Relaxed crystal structures

ZnGa2Al2As4S (R3m), relaxed in HSE06:
{"group": "R3m", "cell": {"a": 3.994, "c": 48.701}, "sites": [["Zn", "3a", 0, 0, 0], ["Ga", "3a", 0, 0, 0.1993], ["Al", "3a", 0, 0, 0.3976], ["Al", "3a", 0, 0, 0.6003], ["Ga", "3a", 0, 0, 0.7984], ["As", "3a", 0, 0, 0.1486], ["As", "3a", 0, 0, 0.5496], ["As", "3a", 0, 0, 0.7475], ["As", "3a", 0, 0, 0.9503], ["S", "3a", 0, 0, 0.3507]]}

ZnGaAlAs2S (P3m1), relaxed in HSE06:
{"group": "P3m1", "cell": {"a": 3.976, "c": 9.657}, "sites": [["Zn", "1a", 0, 0, 0], ["S", "1b", "1/3", "2/3", 0.0859], ["Al", "1b", "1/3", "2/3", 0.3234], ["As", "1c", "2/3", "1/3", 0.4068], ["Ga", "1c", "2/3", "1/3", 0.6637], ["As", "1a", 0, 0, 0.7489]]}

ZnGaAlAs2S (Imm2), relaxed in HSE06:
{"group": "Imm2", "cell": {"a": 3.987, "b": 3.99, "c": 16.598}, "sites": [["Zn", "2a", 0, 0, 0], ["S", "2b", 0, 0.5, 0.5896], ["Al", "2a", 0, 0, 0.6666], ["As", "2b", 0, 0.5, 0.249], ["Ga", "2a", 0, 0, 0.3375], ["As", "2b", 0, 0.5, 0.9212]]}

CuZnGaSe2S (C222), relaxed in HSE06:
{"group": "C222", "cell": {"a": 5.52, "b": 16.518, "c": 5.614}, "sites": [["Zn", "2a", 0, 0, 0], ["Zn", "2c", 0.5, 0, 0.5], ["Cu", "4g", 0, 0.3206, 0], ["Ga", "4h", 0, 0.1708, 0.5], ["Se", "8l", 0.2529, 0.0889, 0.2444], ["S", "4k", 0.25, 0.25, 0.7384]]}

MgZnGa2AlAs3S2 (R3m), relaxed in HSE06:
{"group": "R3m", "cell": {"a": 3.985, "c": 48.941}, "sites": [["Zn", "3a", 0, 0, 0], ["S", "3a", 0, 0, 0.3497], ["Al", "3a", 0, 0, 0.397], ["As", "3a", 0, 0, 0.7464], ["Ga", "3a", 0, 0, 0.7975], ["As", "3a", 0, 0, 0.1477], ["Mg", "3a", 0, 0, 0.2007], ["S", "3a", 0, 0, 0.5525], ["Ga", "3a", 0, 0, 0.6004], ["As", "3a", 0, 0, 0.9501]]}

Zn2Ga2AlAs3S2 (R3m), relaxed in HSE06:
{"group": "R3m", "cell": {"a": 3.963, "c": 48.261}, "sites": [["Zn", "3a", 0, 0, 0], ["S", "3a", 0, 0, 0.3504], ["Al", "3a", 0, 0, 0.3982], ["As", "3a", 0, 0, 0.7482], ["Ga", "3a", 0, 0, 0.7998], ["As", "3a", 0, 0, 0.1502], ["Zn", "3a", 0, 0, 0.2007], ["S", "3a", 0, 0, 0.551], ["Ga", "3a", 0, 0, 0.5994], ["As", "3a", 0, 0, 0.9495]]}

ZnGaAlAs2S (Pmn21), relaxed in HSE06:
{"group": "Pmn2_1", "cell": {"a": 3.978, "b": 11.845, "c": 5.589}, "sites": [["Zn", "2a", 0, 0.0837, 0], ["S", "2a", 0, 0.9192, 0.7483], ["Al", "2a", 0, 0.7554, 0.9755], ["As", "2a", 0, 0.2428, 0.7254], ["Ga", "2a", 0, 0.416, -0.0359], ["As", "2a", 0, 0.5875, 0.7189]]}

ZnGaAlAs2S (P3m1), relaxed in r2SCAN:
{"group": "P3m1", "cell": {"a": 3.96, "c": 9.651}, "sites": [["Zn", "1a", 0, 0, 0], ["S", "1b", "1/3", "2/3", 0.0832], ["Ga", "1b", "1/3", "2/3", 0.3246], ["As", "1c", "2/3", "1/3", 0.4085], ["Al", "1c", "2/3", "1/3", 0.6658], ["As", "1a", 0, 0, 0.7495]]}

ZnGaAlAs2Se (P3m1), relaxed in HSE06:
{"group": "P3m1", "cell": {"a": 4.025, "c": 9.859}, "sites": [["Zn", "1a", 0, 0, 0], ["Se", "1b", "1/3", "2/3", 0.0927], ["Ga", "1b", "1/3", "2/3", 0.3417], ["As", "1c", "2/3", "1/3", 0.4215], ["Al", "1c", "2/3", "1/3", 0.6737], ["As", "1a", 0, 0, 0.7529]]}

Zn2Ga2Al2As4SeS (P3m1), relaxed in HSE06:
{"group": "P3m1", "cell": {"a": 4.001, "c": 19.537}, "sites": [["Zn", "1a", 0, 0, 0], ["S", "1b", "1/3", "2/3", 0.0411], ["Ga", "1b", "1/3", "2/3", 0.1605], ["As", "1c", "2/3", "1/3", 0.2014], ["Al", "1c", "2/3", "1/3", 0.3285], ["As", "1a", 0, 0, 0.3691], ["Zn", "1a", 0, 0, 0.4937], ["Se", "1b", "1/3", "2/3", 0.5412], ["Ga", "1b", "1/3", "2/3", 0.6668], ["As", "1c", "2/3", "1/3", 0.7075], ["Al", "1c", "2/3", "1/3", 0.8347], ["As", "1a", 0, 0, 0.8753]]}

ZnGaAlAs2Se (Pmn21), relaxed in HSE06:
{"group": "Pmn2_1", "cell": {"a": 4.026, "b": 12.071, "c": 5.68}, "sites": [["Zn", "2a", 0, 0.0906, 0], ["Se", "2a", 0, 0.9162, 0.7603], ["Al", "2a", 0, 0.7463, 0.9956], ["As", "2a", 0, 0.25, 0.7389], ["Ga", "2a", 0, 0.4176, 0.9836], ["As", "2a", 0, 0.5844, 0.7343]]}
